Relaxed structures from a DFT study of these cases:
- Si on Ga's site with added H near the interface of amorphous HfO2 on amorphous InGaZnO4
- Si on Ga's site near the interface of amorphous HfO2 on amorphous InGaZnO4

They can include metastable forms and reference structures, such as a clean host or a free molecule. Learned potentials proposed many of the starting structures, and made any amorphous part.

A periodic cell (Ga19HHf40In20O160SiZn20, charge +2), relaxed in r2SCAN:
261
Lattice="11 0 0 0 11 0 0 0 26.3517" pbc="T T T"
O 7.883 1.054 0.062
O 6.042 8.427 0.134
In 1.706 9.34 0.243
O 4.39 5.717 0.434
O 5.159 0.122 0.487
Ga 0.888 4.339 0.72
O 3.427 8.293 0.661
In 9.549 2.176 0.868
O 10.408 5.626 0.88
Zn 5.201 2.059 0.99
O 0.188 7.99 1.139
O 7.649 9.8 1.544
Zn 6.939 7.517 1.624
O 7.178 5.464 1.656
In 4.823 9.591 1.83
In 1.899 1.057 1.92
In 9.693 9.544 1.881
O 0.736 10.313 1.893
Zn 7.242 0.638 2.026
O 0.739 2.839 1.987
O 1.832 5.359 2.025
O 3.655 2.186 2.242
Ga 8.998 5.535 2.18
In 3.614 6.621 2.153
O 8.755 7.464 2.327
O 6.584 2.485 2.35
Ga 0.644 6.788 2.486
O 9.227 3.709 2.608
O 9.212 0.951 2.67
Zn 6.138 4.284 2.829
O 5.298 7.761 2.83
Zn 2.965 3.818 2.943
O 3.208 10.456 2.906
O 1.998 7.835 3.134
O 5.856 10.904 3.369
O 4.509 4.957 3.529
O 10.439 5.96 3.649
Ga 1.611 9.618 3.595
Zn 4.247 0.978 3.746
Zn 8.105 2.521 3.768
In 0.091 3.884 3.769
O 10.273 9.32 3.992
O 1.241 0.61 4.127
In 10.179 0.476 4.547
In 9.03 7.588 4.507
O 1.972 3.944 4.629
O 7.559 5.988 4.586
In 5.659 7.123 4.789
Ga 6.846 10.361 4.796
O 7.208 8.617 4.988
O 6.827 3.231 5.08
O 10.201 2.71 5.212
O 3.512 6.706 5.159
O 8.19 0.611 5.271
O 3.74 1.805 5.446
O 1.885 9.322 5.506
In 3.6 4.683 5.66
Ga 7.231 4.791 5.936
Zn 5.502 2.133 6.04
In 2.005 0.687 6.106
O 5.929 0.111 6.233
Ga 2.937 8.008 6.241
O 5.566 5.494 6.429
O 9.94 7.503 6.45
Zn 0.126 8.991 6.519
O 10.925 10.91 6.486
O 4.752 8.447 6.66
Ga 10.654 3.138 6.943
Ga 7.774 0.93 7.091
O 8.342 4.902 7.424
Ga 4.864 10.146 7.363
O 0.111 4.855 7.505
O 1.041 2.006 7.611
Ga 9.727 6.14 7.63
O 6.51 2.194 7.724
Zn 5.558 6.983 7.74
O 3.082 10.613 7.672
O 9.237 2.205 7.78
O 3.159 4.367 7.752
O 2.123 7.667 7.889
O 8.472 10.647 8.218
Zn 1.739 5.719 8.275
In 10.433 0.475 8.457
O 7.192 7.325 8.689
O 0.433 9.549 8.792
Zn 2.249 2.724 8.871
In 7.812 3.4 8.928
Ga 2.29 9.444 8.913
O 5.756 10.395 8.892
Ga 4.36 4.496 9.285
O 4.527 6.386 9.289
Zn 5.56 1.24 9.408
O 10.188 6.711 9.388
In 7.435 9.245 9.377
O 4.106 2.614 9.565
O 6.18 4.477 10.004
O 3.749 8.833 10.015
Ga 10.814 8.392 10.11
O 2.388 5.361 10.185
O 10.245 1.004 10.437
O 7.119 1.881 10.372
O 8.964 3.889 10.646
In 6.382 6.597 10.552
Ga 3.177 7.055 10.588
O 2.39 10.802 10.572
O 9.234 9.166 10.703
O 1.594 2.621 10.781
Ga 9.636 5.612 10.788
O 1.402 7.918 10.99
Si 3.77 10.071 11.15
O 4.829 0.315 11.234
In 8.472 0.646 11.323
O 6.566 8.632 11.267
Zn 0.806 0.582 11.529
In 3.492 1.908 11.552
Ga 1.726 4.298 11.643
Zn 6.911 3.382 11.707
O 8.205 6.328 11.659
O 0.013 5.082 11.872
O 4.561 6.72 11.917
O 3.562 3.918 12.128
H 6.772 10.137 12.381
In 9.89 3.207 12.532
In 8.531 8.318 12.531
O 0.289 9.916 12.511
O 3.767 9.339 12.598
O 8.044 2.1 12.895
Ga 4.52 5.197 12.927
Ga 1.077 8.297 12.919
O 7.545 10.511 12.862
O 10.914 1.54 13.126
Zn 5.413 8.21 13.148
O 6.236 4.49 13.158
O 2.743 1.036 13.31
O 10.406 7.427 13.279
O 2.027 6.691 13.418
O 1.244 3.893 13.559
Zn 7.745 5.807 13.781
O 7.129 7.638 13.855
O 9.402 4.603 14.008
Zn 10.498 10.714 13.983
Hf 0.248 5.708 14.13
Zn 3.21 10.273 14.225
Hf 1.504 2.114 14.482
Hf 7.362 1.052 14.638
O 4.282 5.525 14.733
O 1.777 8.844 14.74
O 5.631 2.272 15.054
O 4.656 8.334 15.06
O 9.001 10.958 15.148
Hf 2.996 7.155 15.248
Hf 5.675 4.244 15.44
O 0.714 0.325 15.5
O 7.344 5.228 15.707
O 6.098 10.849 15.71
O 8.38 2.384 15.75
O 1.653 5.661 15.799
O 2.909 2.635 15.857
O 0.073 2.787 15.869
O 10.212 6.029 15.896
O 3.357 10.726 16.078
Hf 9.211 4.28 16.215
Hf 9.985 1.167 16.517
Hf 4.536 1.256 16.547
Hf 5.807 8.997 16.647
Hf 1.279 9.723 16.746
O 7.51 8.079 16.892
O 2.403 7.868 17.108
O 10.797 8.248 17.146
O 5.381 4.247 17.348
Hf 0.614 6.41 17.445
Hf 1.794 3.356 17.503
O 10.904 4.332 17.625
O 5.056 7.363 17.738
O 10.485 10.614 17.744
O 5.874 1.46 18.029
O 8.322 4.632 17.965
Hf 6.755 6.103 18.129
Hf 9.025 8.749 18.133
O 9.368 1.993 18.256
O 3.486 2.26 18.264
O 5.138 9.88 18.439
O 2.245 10.261 18.353
O 2.128 5.146 18.543
O 8 10.434 18.529
O 1.042 1.993 18.667
Hf 3.564 8.496 18.98
Hf 5.236 3.198 19.169
O 8.11 7.189 19.183
Hf 9.855 3.783 19.305
O 10.594 6.113 19.305
Hf 9.687 0.425 19.614
Hf 6.332 0.226 19.723
Hf 2.575 0.837 19.69
O 5.849 5.294 19.675
O 1.673 7.769 19.656
O 9.992 8.959 19.945
O 6.866 2.493 20.159
O 4.582 1.262 20.36
Hf 1.4 5.774 20.374
O 8.648 4.772 20.533
O 0.531 0.164 20.593
O 4.292 7.576 20.597
O 3.035 9.915 20.587
O 9.71 2.199 20.736
O 0.446 4.035 20.717
O 4.178 3.823 20.787
O 8.129 0.159 20.899
Hf 9.266 6.681 20.907
Hf 0.802 9.119 21.017
O 2.285 1.989 21.383
O 5.998 9.913 21.411
Hf 4.689 5.721 21.575
Hf 7.547 3.535 21.732
O 0.174 7.027 21.73
O 7.919 7.829 21.847
Hf 0.393 2.233 21.866
O 2.568 5.942 21.979
Hf 4.197 9.231 22.237
Hf 4.138 2.329 22.323
O 6.527 5.202 22.271
Hf 7.912 9.779 22.382
O 2.092 8.694 22.579
O 10.077 9.551 22.559
O 4.051 0.222 22.833
O 8.974 5.648 22.849
O 6.173 2.416 22.875
O 5.09 7.386 23.062
O 8.729 2.894 23.247
O 4.16 4.285 23.205
O 0.618 0.814 23.446
Hf 1.55 6.972 23.444
O 0.421 3.397 23.51
Hf 7.262 6.724 23.546
O 8.516 0.119 24.005
O 7.247 8.761 24.111
O 3.265 2.111 24.295
Hf 9.708 4.422 24.329
Hf 10.404 10.421 24.36
O 3.97 9.267 24.495
O 6.123 0.304 24.584
Hf 7.322 1.987 24.57
O 0.11 6.028 24.582
O 2.966 6.348 24.702
Hf 4.127 0.238 24.871
O 5.901 5.857 24.876
O 0.623 8.637 24.882
Hf 1.209 2.068 24.996
Hf 4.007 4.357 25.168
O 8.504 6.349 25.251
Hf 4.592 7.435 25.298
O 8.257 3.599 25.605
O 5.575 3.083 25.725
Hf 10.167 7.28 25.847
Hf 7.285 10.017 25.789
O 10.797 0.812 25.914
O 10.761 3.36 25.915
O 9.304 9.251 25.893
O 2.278 3.687 26.021
O 2.382 0.389 26.135
Zn 6.867 4.827 26.212

A periodic cell (Ga19HHf40In20O160SiZn20, charge +2), relaxed in r2SCAN:
261
Lattice="11 0 0 0 11 0 0 0 26.3517" pbc="T T T"
O 7.8 1.033 0.064
O 5.997 8.388 0.115
In 1.682 9.315 0.234
O 4.345 5.707 0.436
O 5.139 0.073 0.454
Ga 0.833 4.338 0.733
O 3.394 8.267 0.674
In 9.452 2.179 0.886
O 10.332 5.595 0.902
Zn 5.197 2.008 0.994
O 0.185 7.961 1.122
O 7.592 9.766 1.541
Zn 6.971 7.55 1.617
O 7.161 5.464 1.698
In 4.807 9.562 1.821
In 1.861 1.047 1.907
In 9.672 9.569 1.871
O 0.719 10.301 1.858
O 0.748 2.855 2.006
O 1.816 5.371 1.996
Zn 7.229 0.585 2.076
O 3.638 2.155 2.204
In 3.618 6.6 2.212
Ga 8.966 5.528 2.282
O 8.78 7.476 2.324
O 6.592 2.422 2.35
Ga 0.638 6.784 2.482
O 9.221 0.872 2.648
O 9.207 3.676 2.664
Zn 6.144 4.215 2.814
O 5.337 7.752 2.794
O 3.188 10.451 2.835
Zn 2.921 3.776 2.902
O 1.974 7.83 3.154
O 5.838 10.856 3.426
O 4.497 4.876 3.465
Ga 1.612 9.62 3.589
Zn 4.222 0.944 3.71
O 10.457 5.946 3.664
Zn 8.12 2.451 3.818
In 0.098 3.861 3.802
O 10.333 9.31 3.943
O 1.237 0.613 4.108
O 7.701 5.981 4.517
In 9.14 7.619 4.543
In 10.206 0.4 4.59
O 1.995 3.991 4.612
In 5.806 7.158 4.738
Ga 6.851 10.371 4.852
O 3.689 6.801 4.97
O 7.296 8.64 5.017
O 6.815 3.235 5.071
O 8.194 0.66 5.241
O 10.23 2.628 5.211
O 3.767 1.721 5.413
O 2.092 9.432 5.464
In 3.668 4.784 5.558
Ga 7.31 4.8 5.874
In 2.05 0.624 6.094
Zn 5.466 2.153 6.055
Ga 3.028 7.997 6.141
O 5.683 5.588 6.314
O 6.028 0.083 6.37
O 9.941 7.548 6.51
O 10.992 10.751 6.507
O 4.788 8.454 6.73
Zn 0.439 8.81 6.759
Ga 10.675 3.064 6.941
Ga 7.794 0.998 7.076
O 0.13 4.769 7.431
O 8.395 4.89 7.376
O 1.864 7.442 7.443
Ga 4.917 10.123 7.458
O 1.041 1.932 7.63
O 3.333 4.48 7.599
Ga 9.819 6.096 7.585
O 6.496 2.241 7.721
Zn 5.647 6.95 7.708
O 3.212 10.759 7.735
O 9.228 2.185 7.781
Zn 1.796 5.608 8.09
O 8.501 10.647 8.124
In 10.472 0.411 8.436
O 7.285 7.207 8.7
In 7.838 3.491 8.921
O 0.701 9.552 8.857
O 5.786 10.312 9.071
Zn 2.076 2.332 9.163
O 4.556 6.513 9.231
In 7.76 9.104 9.194
Zn 5.532 1.474 9.348
Ga 4.256 4.573 9.271
O 10.361 6.648 9.335
Ga 2.458 10.048 9.278
O 3.977 2.706 9.612
O 6.144 4.522 9.968
Ga 0.048 8.287 10.048
O 2.501 5.383 10.113
O 3.802 9.028 10.088
O 2.189 0.49 10.321
O 7.149 2.002 10.322
O 10.159 0.963 10.394
Ga 3.256 7.145 10.528
O 9.012 3.984 10.645
In 6.381 6.605 10.586
O 9.423 9.008 10.578
Si 5.139 9.853 10.747
Ga 9.696 5.692 10.794
O 6.482 8.877 10.929
O 4.985 0.49 11.03
O 1.44 2.769 10.973
O 1.562 7.914 11.074
In 8.368 0.692 11.31
Zn 0.67 0.522 11.524
In 3.428 1.837 11.588
Ga 1.819 4.423 11.639
O 8.265 6.509 11.599
Zn 6.913 3.437 11.711
O 4.597 6.782 11.833
O 0.095 5.211 11.894
O 3.6 3.936 12.227
In 10.01 3.224 12.453
O 4.687 9.617 12.475
In 8.881 8.477 12.579
O 0.403 9.88 12.591
H 4.455 10.527 12.716
O 8.087 2.174 12.873
O 8.18 10.493 12.94
Ga 4.464 5.368 12.954
Ga 1.228 8.28 13.029
O 10.968 1.52 13.148
O 6.255 4.624 13.109
O 2.924 0.895 13.446
O 10.57 7.438 13.371
O 1.273 3.898 13.554
O 2.179 6.715 13.588
Zn 7.857 5.877 13.671
O 7.445 7.722 13.822
Zn 6.035 8.932 13.783
O 9.441 4.617 13.955
Zn 10.56 10.732 14.031
Hf 0.38 5.683 14.158
Hf 1.556 2.099 14.432
Hf 7.635 0.913 14.575
Zn 3.218 10.265 14.605
O 4.384 5.568 14.807
O 1.829 8.886 14.913
O 5.846 2.155 14.992
O 4.509 8.55 14.985
Hf 5.807 4.187 15.247
O 6.51 10.389 15.228
O 9.265 10.992 15.377
O 0.895 0.346 15.618
Hf 3.137 7.14 15.576
O 7.364 5.279 15.714
O 8.55 2.377 15.765
O 2.917 2.731 15.803
O 0.194 2.878 15.798
O 10.244 6.017 15.848
O 1.694 5.567 15.928
Hf 9.223 4.278 16.126
O 4.044 10.828 16.263
Hf 4.576 1.667 16.592
Hf 10.187 1.296 16.689
Hf 5.553 9.239 16.718
Hf 0.959 9.618 16.83
O 5.293 3.877 17.101
O 7.188 8.057 17.061
O 2.03 7.822 17.227
O 10.49 8.185 17.179
O 4.488 7.524 17.332
Hf 1.76 3.464 17.395
Hf 0.461 6.386 17.476
O 10.803 4.29 17.633
O 10.365 10.59 17.846
O 8.309 4.648 17.92
Hf 6.888 6.088 17.968
O 5.81 1.391 18.081
Hf 8.814 8.782 18.188
O 2.19 10.245 18.22
O 0.961 1.881 18.309
O 3.393 2.406 18.31
O 9.268 1.978 18.355
O 2.011 5.192 18.592
O 7.823 10.467 18.602
O 5.066 9.76 18.668
Hf 3.345 8.499 18.982
Hf 5.197 3.264 19.171
O 8.06 7.14 19.195
Hf 9.756 3.776 19.336
O 5.733 5.302 19.337
O 10.484 6.078 19.343
Hf 2.455 0.852 19.604
Hf 9.503 0.414 19.691
O 1.488 7.812 19.747
Hf 6.173 0.186 19.816
O 9.816 9.01 19.983
O 6.777 2.55 20.197
O 4.462 1.274 20.357
Hf 1.28 5.784 20.405
O 0.419 0.214 20.549
O 8.52 4.762 20.515
O 4.124 7.549 20.575
O 2.869 9.96 20.568
O 0.367 3.996 20.688
O 9.592 2.207 20.818
O 4.146 3.883 20.787
Hf 9.163 6.643 20.946
O 7.968 0.184 20.991
Hf 0.638 9.165 21.081
O 2.185 2.019 21.292
O 5.882 9.871 21.492
Hf 4.523 5.759 21.63
Hf 7.462 3.546 21.786
O 0.032 7.006 21.785
Hf 0.309 2.211 21.882
O 7.84 7.813 21.871
O 2.43 5.937 22.026
O 6.403 5.246 22.174
Hf 4.048 9.239 22.241
Hf 4.033 2.343 22.297
Hf 7.806 9.763 22.436
O 1.969 8.699 22.59
O 10.008 9.562 22.564
O 3.93 0.222 22.818
O 6.05 2.442 22.885
O 8.828 5.558 22.86
O 4.962 7.382 23.069
O 4.044 4.304 23.213
O 8.594 2.873 23.335
O 0.551 0.793 23.444
O 0.309 3.378 23.52
Hf 7.155 6.702 23.542
Hf 1.429 6.981 23.494
O 8.44 0.053 24.046
O 7.154 8.716 24.129
O 3.17 2.11 24.259
Hf 9.608 4.39 24.388
Hf 10.329 10.407 24.397
O 6.049 0.282 24.54
O 3.867 9.268 24.5
Hf 7.175 2.009 24.628
O 10.991 6.012 24.601
O 2.864 6.359 24.73
O 5.803 5.811 24.848
Hf 4.052 0.245 24.853
O 0.541 8.61 24.895
Hf 1.135 2.056 25.002
Hf 3.946 4.347 25.185
O 8.402 6.319 25.264
Hf 4.507 7.427 25.317
O 5.486 3.013 25.696
O 8.173 3.589 25.696
Hf 7.205 10.012 25.791
O 10.72 0.799 25.916
O 10.694 3.338 25.942
Hf 10.079 7.255 25.899
O 9.235 9.224 25.917
O 2.206 3.68 26.008
O 2.322 0.392 26.111
Zn 6.867 4.945 26.227

A periodic cell (Ga19HHf40In20O160SiZn20, charge +2), relaxed in r2SCAN:
261
Lattice="11 0 0 0 11 0 0 0 26.3517" pbc="T T T"
O 7.827 1.037 0.064
O 6.01 8.392 0.102
In 1.687 9.325 0.248
O 4.368 5.697 0.411
O 5.167 0.069 0.465
Ga 0.828 4.333 0.742
O 3.406 8.273 0.658
In 9.469 2.155 0.895
O 10.339 5.593 0.897
Zn 5.206 2.008 0.976
O 0.187 7.958 1.142
O 7.604 9.763 1.541
Zn 6.97 7.49 1.557
O 7.157 5.418 1.68
In 4.84 9.548 1.82
In 1.873 1.042 1.92
In 9.677 9.529 1.883
O 0.728 10.291 1.887
O 0.765 2.848 2.022
O 1.828 5.371 1.991
Zn 7.223 0.555 2.108
O 3.656 2.157 2.216
In 3.62 6.603 2.15
O 6.599 2.391 2.324
Ga 8.966 5.506 2.267
O 8.756 7.445 2.329
Ga 0.651 6.779 2.5
O 9.207 0.884 2.703
O 9.231 3.665 2.65
Zn 6.159 4.167 2.84
O 5.347 7.721 2.758
O 3.213 10.448 2.821
Zn 2.943 3.791 2.891
O 2.006 7.812 3.165
O 4.527 4.918 3.477
O 5.856 10.812 3.493
Ga 1.674 9.606 3.607
Zn 4.248 0.931 3.705
O 10.47 5.934 3.671
Zn 8.164 2.409 3.789
In 0.103 3.841 3.823
O 10.296 9.264 3.953
O 1.235 0.565 4.134
O 7.734 5.888 4.494
In 10.193 0.341 4.618
O 2.015 3.99 4.597
In 5.836 7.009 4.649
In 9.122 7.577 4.552
Ga 6.819 10.281 4.941
O 6.815 3.169 4.987
O 3.762 6.835 5.074
O 7.244 8.537 5.075
O 10.229 2.578 5.213
O 8.192 0.526 5.328
O 3.789 1.667 5.421
O 2.15 9.415 5.484
In 3.667 4.79 5.563
Ga 7.336 4.693 5.852
Zn 5.485 2.123 6.032
In 2.051 0.597 6.108
Ga 3.103 8.026 6.249
O 5.719 5.494 6.298
O 6.041 0.002 6.506
O 10.973 10.656 6.523
O 9.879 7.534 6.553
Zn 0.462 8.735 6.75
Ga 10.642 3.01 6.958
O 4.793 8.463 7.002
Ga 7.777 0.913 7.142
O 8.485 4.689 7.29
O 0.127 4.727 7.387
O 1.849 7.396 7.43
O 1.034 1.881 7.645
O 3.324 4.403 7.577
Ga 9.778 6.026 7.57
Ga 4.879 10.166 7.627
O 6.519 2.263 7.673
Zn 5.726 6.867 7.686
O 9.237 2.058 7.793
O 3.153 10.77 7.769
Zn 1.775 5.55 8.053
O 8.41 10.576 8.299
In 10.468 0.328 8.433
O 7.481 6.87 8.563
O 0.744 9.531 8.897
In 7.898 3.432 8.957
In 8.095 8.721 9.024
Zn 2.056 2.232 9.208
Ga 4.237 4.505 9.24
O 4.642 6.373 9.212
Zn 5.522 1.63 9.315
O 10.409 6.631 9.285
Ga 2.474 10.037 9.339
O 5.412 10.671 9.385
O 3.953 2.666 9.661
O 3.8 8.849 9.943
O 6.155 4.359 10.007
O 2.469 5.354 10.03
Ga 0.146 8.224 10.069
O 7.182 1.884 10.235
O 10.261 0.883 10.38
O 6.492 8.6 10.443
O 2.375 0.45 10.452
O 9.258 3.911 10.491
Ga 3.268 7.052 10.482
In 6.42 6.411 10.575
O 9.502 8.903 10.572
Si 5.178 9.552 10.61
Ga 9.752 5.652 10.731
O 1.453 2.751 10.999
O 1.62 7.878 11.104
In 8.43 0.64 11.223
O 8.308 6.426 11.546
Zn 0.751 0.548 11.572
Ga 1.765 4.453 11.612
In 3.411 1.926 11.729
Zn 6.605 3.211 11.788
O 4.616 6.818 11.791
O 0.121 5.296 11.903
O 4.981 9.982 12.117
O 5.364 1.79 12.348
O 3.483 4.101 12.259
In 9.955 3.245 12.465
In 8.886 8.415 12.565
O 0.418 9.881 12.57
O 8.109 2.162 12.788
O 8.221 10.446 12.848
Ga 4.398 5.484 13
O 10.887 1.512 13.146
O 6.192 4.673 13.124
Ga 1.242 8.307 13.058
H 5.263 1.874 13.321
O 10.57 7.481 13.419
O 2.752 0.919 13.495
Zn 5.97 9.078 13.55
O 1.141 3.876 13.594
Zn 7.793 5.876 13.645
O 2.187 6.736 13.579
O 7.297 7.724 13.639
Zn 10.445 10.709 13.948
O 9.395 4.653 13.951
Hf 0.367 5.712 14.167
Zn 3.34 10.301 14.438
Hf 7.558 0.938 14.455
Hf 1.425 2.087 14.49
O 4.491 8.614 14.813
O 4.371 5.633 14.853
O 1.845 8.946 14.914
O 5.751 2.187 14.954
O 6.446 10.42 15.097
Hf 5.786 4.237 15.244
O 9.128 10.956 15.298
O 0.749 0.367 15.628
Hf 3.125 7.223 15.561
O 8.414 2.381 15.699
O 7.344 5.315 15.747
O 2.8 2.705 15.861
O 0.03 2.853 15.861
O 1.674 5.667 15.897
O 10.209 6.02 15.855
Hf 9.233 4.259 16.122
O 4.033 10.841 16.217
Hf 10 1.238 16.604
Hf 4.523 1.691 16.597
Hf 5.551 9.281 16.617
Hf 0.978 9.668 16.816
O 7.203 8.119 17.035
O 5.228 3.848 17.068
O 10.498 8.231 17.144
O 4.474 7.619 17.219
O 2.034 7.875 17.246
Hf 1.74 3.462 17.488
Hf 0.46 6.429 17.454
O 10.836 4.352 17.634
O 10.354 10.623 17.829
O 8.348 4.653 17.913
Hf 6.962 6.119 17.925
O 5.803 1.411 18.062
Hf 8.828 8.833 18.167
O 2.188 10.325 18.224
O 9.261 2.016 18.317
O 3.4 2.401 18.337
O 0.952 2.017 18.568
O 2.039 5.223 18.59
O 5.098 9.787 18.615
O 7.849 10.525 18.574
Hf 3.364 8.559 18.962
Hf 5.228 3.289 19.15
O 5.774 5.316 19.242
O 8.108 7.175 19.169
Hf 9.809 3.782 19.322
O 10.515 6.126 19.339
Hf 2.476 0.894 19.648
Hf 9.541 0.45 19.681
Hf 6.192 0.203 19.783
O 1.51 7.862 19.755
O 9.832 9.073 19.971
O 6.805 2.585 20.185
O 4.497 1.303 20.376
Hf 1.306 5.833 20.395
O 8.554 4.774 20.488
O 4.145 7.553 20.526
O 0.443 0.229 20.59
O 2.92 9.983 20.562
O 0.376 4.059 20.733
O 9.629 2.23 20.795
O 4.188 3.918 20.772
Hf 9.186 6.648 20.929
O 7.993 0.201 20.972
Hf 0.641 9.189 21.085
O 2.217 2.054 21.344
O 5.903 9.886 21.472
Hf 4.533 5.793 21.625
Hf 7.496 3.579 21.773
O 0.042 7.04 21.787
Hf 0.33 2.251 21.888
O 7.869 7.825 21.86
O 2.449 5.972 22.026
O 6.422 5.279 22.143
Hf 4.069 9.271 22.231
Hf 4.073 2.372 22.296
Hf 7.829 9.776 22.414
O 1.987 8.729 22.59
O 10.019 9.569 22.575
O 3.954 0.247 22.825
O 8.838 5.548 22.847
O 6.093 2.474 22.893
O 4.968 7.406 23.053
O 4.058 4.322 23.2
O 8.652 2.871 23.302
O 0.559 0.813 23.457
O 0.346 3.396 23.542
Hf 7.183 6.715 23.537
Hf 1.442 7.009 23.487
O 8.454 0.079 24.039
O 7.17 8.739 24.114
O 3.209 2.138 24.282
Hf 9.629 4.399 24.38
Hf 10.344 10.418 24.399
O 6.065 0.304 24.55
O 3.893 9.284 24.493
Hf 7.236 2.003 24.598
O 0.012 6.023 24.594
O 2.876 6.369 24.725
O 5.825 5.832 24.826
Hf 4.073 0.257 24.856
O 0.559 8.623 24.904
Hf 1.152 2.061 25.013
Hf 3.938 4.343 25.169
O 8.427 6.343 25.246
Hf 4.524 7.436 25.284
O 5.51 3.056 25.712
O 8.179 3.6 25.654
Hf 7.222 10.022 25.788
O 10.747 0.791 25.937
Hf 10.095 7.256 25.893
O 9.248 9.23 25.917
O 10.694 3.326 25.952
O 2.207 3.689 26.017
O 2.345 0.398 26.124
Zn 6.795 4.865 26.223
